Relaxed structures: R-3m RbLaO2(10-14) on P-3m1 La2O3(01-11)

4 cells of RbLaO2(10-14) on 4 of La2O3(01-11), with [1-210] along [1-213]; the film is strained by −0.8% and −4.9% in the plane and +2.7% along its normal. The learned potential PET-MAD placed the film on the substrate, for up to three pairs of terminations. DFT then relaxed up to 6 Å on each side of the interface, with the rest of the substrate held and the rest of the film rigid, and the same atoms of each slab alone.

The interface (84 La, 140 O and 28 Rb atoms), relaxed in r2SCAN+rVV10:
252
Lattice="-1.9621 6.9629 0 -13.7343 -6.9629 0 0 0 51.84" pbc="T T F"
O -11.774 -0.997 6.626
O -7.85 -0.997 6.626
O -3.926 -0.997 6.626
O -1.964 5.966 6.626
La -13.739 -2.127 7.211
La -9.815 -2.127 7.211
La -5.891 -2.127 7.211
La -3.929 4.836 7.211
O -11.767 -4.132 7.636
O -9.805 2.831 7.636
O -5.881 2.831 7.636
O -1.957 2.831 7.636
La -13.737 -5.916 7.77
La -11.775 1.047 7.77
La -7.85 1.047 7.77
La -3.926 1.047 7.77
O -13.735 -0.058 8.416
O -9.81 -0.058 8.416
O -5.886 -0.058 8.416
O -1.962 -0.058 8.416
O -13.733 -2.618 9.484
O -9.809 -2.618 9.484
O -5.885 -2.618 9.484
O -3.923 4.345 9.484
La -11.773 -3.781 10.107
La -7.849 -3.781 10.107
La -5.887 3.181 10.107
La -1.963 3.181 10.107
O -13.736 -5.657 10.316
O -11.774 1.306 10.316
O -7.85 1.306 10.316
O -3.925 1.306 10.316
La -13.734 -0.529 10.697
La -9.81 -0.529 10.697
La -5.886 -0.529 10.697
La -1.962 -0.529 10.697
O -11.771 -1.65 11.34
O -7.846 -1.65 11.34
O -3.922 -1.65 11.34
O -1.96 5.313 11.34
O -11.772 -4.31 12.434
O -9.81 2.653 12.434
O -5.886 2.653 12.434
O -1.962 2.653 12.434
La -13.734 -5.438 13.101
La -11.772 1.525 13.101
La -7.848 1.525 13.101
La -3.924 1.525 13.101
O -13.734 -0.328 13.362
O -9.81 -0.328 13.362
O -5.886 -0.328 13.362
O -1.962 -0.328 13.362
La -11.772 -2.182 13.623
La -7.848 -2.182 13.623
La -5.886 4.781 13.623
La -1.962 4.781 13.623
O -13.734 -3.31 14.291
O -9.81 -3.31 14.291
O -7.848 3.653 14.291
O -3.924 3.653 14.291
O -13.734 -5.969 15.4
O -11.772 0.994 15.4
O -7.848 0.994 15.4
O -3.924 0.994 15.4
La -13.734 -0.133 16.067
La -9.81 -0.133 16.067
La -5.886 -0.133 16.067
La -1.962 -0.133 16.067
O -11.772 -1.987 16.328
O -7.848 -1.987 16.328
O -3.924 -1.987 16.328
O -1.962 4.976 16.328
La -13.734 -3.841 16.59
La -9.81 -3.841 16.59
La -7.848 3.122 16.59
La -3.924 3.122 16.59
O -11.772 -4.968 17.257
O -9.81 1.995 17.257
O -5.886 1.995 17.257
O -1.962 1.995 17.257
O -13.734 -0.664 18.366
O -9.81 -0.664 18.366
O -5.886 -0.664 18.366
O -1.962 -0.664 18.366
La -11.772 -1.792 19.033
La -7.848 -1.792 19.033
La -3.924 -1.792 19.033
La -1.962 5.171 19.033
O -13.734 -3.646 19.295
O -9.81 -3.646 19.295
O -7.848 3.317 19.295
O -3.924 3.317 19.295
La -11.772 -5.5 19.556
La -9.81 1.463 19.556
La -5.886 1.463 19.556
La -1.962 1.463 19.556
O -13.734 -6.627 20.223
O -11.772 0.336 20.223
O -7.848 0.336 20.223
O -3.924 0.336 20.223
O -7.864 -2.308 21.337
O -5.892 4.608 21.342
O -2 4.702 21.325
O -11.721 -2.288 21.362
La -13.766 -3.365 21.959
La -9.782 -3.444 22.04
La -7.869 3.463 22
La -3.908 3.529 22.024
O -9.821 1.583 22.139
O -1.944 1.706 22.172
O -11.786 -5.189 22.305
O -5.833 1.602 22.328
La -11.702 -0.17 22.531
La -7.837 -0.193 22.513
La -3.938 -0.197 22.544
La -2.042 6.847 22.495
O -13.779 -1.2 23.146
O -5.918 -1.41 23.194
O -3.915 5.703 23.224
O -9.746 -1.293 23.366
O -13.762 -3.836 24.217
O -7.852 2.699 24.209
O -9.665 -4.085 24.301
O -3.921 3.027 24.3
La -11.841 -5.055 24.772
La -5.844 1.834 24.932
O -4.037 0.021 25.14
O -12.002 0.131 25.081
La -9.82 1.519 25.151
La -1.979 2.115 25.163
La -13.543 -1.737 25.385
O -13.815 -6.459 25.486
La -5.836 -1.986 25.454
La -9.598 -2.163 25.624
O -7.663 -0.182 25.573
La -4.003 5.264 25.559
O -11.686 -3.062 26.038
O -1.865 4.349 25.993
O -7.635 -3.355 26.126
O -5.873 3.889 26.058
O -9.939 0.932 27.519
O -2.408 2.1 27.606
O -3.663 5.778 28
Rb -4.259 0.23 28.149
Rb -10.791 -4.888 28.172
O -9.223 -2.449 28.247
La -8.008 -0.394 28.197
La -0.471 0.858 28.162
Rb -11.74 -1.393 28.417
La -9.235 3.044 28.424
La -1.747 4.286 28.397
O -6.075 -1.864 28.481
O -14.311 -0.535 28.594
Rb -5.379 3.655 28.601
O -13.425 -3.851 28.705
O -7.165 1.687 28.743
O -7.966 -0.555 30.734
O -0.564 1 30.686
O -9.035 2.944 30.876
O -1.625 4.48 30.853
La -13.286 -3.802 31.074
Rb -9.662 -2.759 31.096
La -5.973 -1.89 31.086
Rb -2.258 -1.108 31.088
La -14.28 -0.322 31.084
La -6.997 1.567 31.125
Rb -10.63 0.655 31.169
Rb -3.22 2.279 31.181
O -11.265 -5.123 31.369
O -12.27 -1.607 31.403
O -4.941 0.206 31.397
O -5.926 3.7 31.426
O -13.208 -3.686 33.58
O -5.851 -1.945 33.58
O -14.189 -0.205 33.58
O -6.832 1.536 33.58
La -11.184 -5.041 33.865
La -12.165 -1.559 33.865
Rb -8.482 -0.693 33.867
La -4.807 0.181 33.865
Rb -1.125 1.048 33.867
Rb -9.463 2.789 33.867
La -5.788 3.663 33.865
Rb -2.106 4.53 33.867
O -10.135 -2.912 34.149
O -2.777 -1.172 34.149
O -11.116 0.569 34.149
O -3.758 2.31 34.149
O -11.036 -5.029 36.341
O -12.017 -1.547 36.341
O -4.659 0.193 36.341
O -5.64 3.675 36.341
Rb -13.667 -3.776 36.628
La -9.992 -2.902 36.626
Rb -6.309 -2.035 36.628
La -2.634 -1.161 36.626
Rb -14.648 -0.295 36.628
La -10.973 0.579 36.626
Rb -7.29 1.446 36.628
La -3.615 2.32 36.626
O -8.943 -0.774 36.91
O -1.585 0.967 36.91
O -9.924 2.708 36.91
O -2.566 4.449 36.91
O -9.844 -2.89 39.101
O -2.486 -1.149 39.101
O -10.825 0.591 39.101
O -3.467 2.332 39.101
Rb -11.494 -5.119 39.389
Rb -12.475 -1.637 39.389
La -8.8 -0.763 39.387
Rb -5.118 0.103 39.389
La -1.442 0.978 39.387
La -9.781 2.718 39.387
Rb -6.098 3.585 39.389
La -2.423 4.459 39.387
O -14.128 -3.857 39.671
O -6.77 -2.116 39.671
O -15.109 -0.376 39.671
O -7.751 1.365 39.671
O -8.701 -0.752 41.84
O -1.343 0.988 41.84
O -9.682 2.729 41.84
O -2.324 4.47 41.84
Rb -10.337 -2.962 42.14
Rb -2.979 -1.221 42.14
Rb -11.318 0.519 42.14
Rb -3.96 2.26 42.14
La -14.079 -3.844 42.187
La -6.722 -2.103 42.187
La -15.06 -0.363 42.187
La -7.703 1.378 42.187
O -12.032 -5.174 42.466
O -13.013 -1.692 42.466
O -5.655 0.049 42.466
O -6.636 3.53 42.466
O -13.907 -3.81 44.599
O -6.549 -2.069 44.599
O -14.888 -0.328 44.599
O -7.53 1.412 44.599
La -11.814 -5.124 44.812
La -12.795 -1.643 44.812
La -5.437 0.098 44.812
La -6.418 3.579 44.812
O -10.884 -2.999 44.947
O -3.526 -1.259 44.947
O -11.865 0.482 44.947
O -4.508 2.223 44.947
Rb -9.161 -0.829 45.243
Rb -1.803 0.912 45.243
Rb -10.142 2.653 45.243
Rb -2.784 4.394 45.243

The strained slab of R-3m RbLaO2(10-14) alone (28 La, 56 O and 28 Rb atoms), relaxed in r2SCAN+rVV10:
112
Lattice="-1.9621 6.9629 0 -13.7343 -6.9629 0 0 0 30.24" pbc="T T F"
Rb -10.859 -4.978 6.585
Rb -11.84 -1.496 6.585
Rb -4.482 0.244 6.585
Rb -5.463 3.726 6.585
O -9.14 -2.781 6.793
O -10.121 0.7 6.793
O -2.763 2.441 6.793
O -3.744 5.923 6.793
La -8.204 -0.656 6.935
La -0.846 1.085 6.935
La -9.185 2.825 6.935
La -1.827 4.566 6.935
O -13.49 -3.722 7.134
O -6.132 -1.981 7.134
O -14.471 -0.24 7.134
O -7.113 1.5 7.134
O -7.995 -0.609 9.265
O -0.638 1.131 9.265
O -8.976 2.872 9.265
O -1.619 4.613 9.265
La -13.299 -3.682 9.565
Rb -9.666 -2.822 9.623
La -5.941 -1.941 9.565
Rb -2.309 -1.082 9.623
La -14.28 -0.201 9.565
Rb -10.647 0.659 9.623
La -6.922 1.54 9.565
Rb -3.29 2.4 9.623
O -11.32 -5.032 9.889
O -12.301 -1.55 9.889
O -4.944 0.19 9.889
O -5.925 3.672 9.889
O -13.229 -3.662 12.073
O -5.871 -1.921 12.073
O -14.21 -0.181 12.073
O -6.852 1.56 12.073
La -11.204 -5.017 12.358
La -12.185 -1.535 12.358
Rb -8.503 -0.669 12.36
La -4.827 0.206 12.358
Rb -1.145 1.072 12.36
Rb -9.484 2.813 12.36
La -5.808 3.687 12.358
Rb -2.126 4.554 12.36
O -10.155 -2.888 12.642
O -2.797 -1.148 12.642
O -11.136 0.593 12.642
O -3.778 2.334 12.642
O -11.056 -5.005 14.834
O -12.037 -1.523 14.834
O -4.679 0.217 14.834
O -5.66 3.699 14.834
Rb -13.687 -3.752 15.121
La -10.012 -2.878 15.119
Rb -6.33 -2.011 15.121
La -2.654 -1.137 15.119
Rb -14.668 -0.271 15.121
La -10.993 0.604 15.119
Rb -7.311 1.47 15.121
La -3.636 2.344 15.119
O -8.963 -0.75 15.403
O -1.605 0.991 15.403
O -9.944 2.732 15.403
O -2.586 4.473 15.403
O -9.864 -2.866 17.594
O -2.506 -1.125 17.594
O -10.845 0.615 17.594
O -3.487 2.356 17.594
Rb -11.514 -5.095 17.882
Rb -12.495 -1.613 17.882
La -8.82 -0.739 17.88
Rb -5.138 0.127 17.882
La -1.463 1.002 17.88
La -9.801 2.742 17.88
Rb -6.119 3.609 17.882
La -2.444 4.483 17.88
O -14.148 -3.833 18.164
O -6.79 -2.092 18.164
O -15.129 -0.351 18.164
O -7.771 1.389 18.164
O -8.721 -0.728 20.333
O -1.363 1.012 20.333
O -9.702 2.753 20.333
O -2.344 4.494 20.333
Rb -10.357 -2.938 20.633
Rb -2.999 -1.197 20.633
Rb -11.338 0.543 20.633
Rb -3.98 2.284 20.633
La -14.1 -3.82 20.68
La -6.742 -2.079 20.68
La -15.081 -0.339 20.68
La -7.723 1.402 20.68
O -12.052 -5.15 20.959
O -13.033 -1.668 20.959
O -5.675 0.073 20.959
O -6.656 3.554 20.959
O -13.927 -3.786 23.092
O -6.569 -2.045 23.092
O -14.908 -0.304 23.092
O -7.55 1.436 23.092
La -11.834 -5.1 23.305
La -12.815 -1.619 23.305
La -5.458 0.122 23.305
La -6.439 3.603 23.305
O -10.904 -2.975 23.44
O -3.547 -1.235 23.44
O -11.885 0.506 23.44
O -4.528 2.247 23.44
Rb -9.181 -0.805 23.736
Rb -1.823 0.936 23.736
Rb -10.162 2.677 23.736
Rb -2.804 4.418 23.736
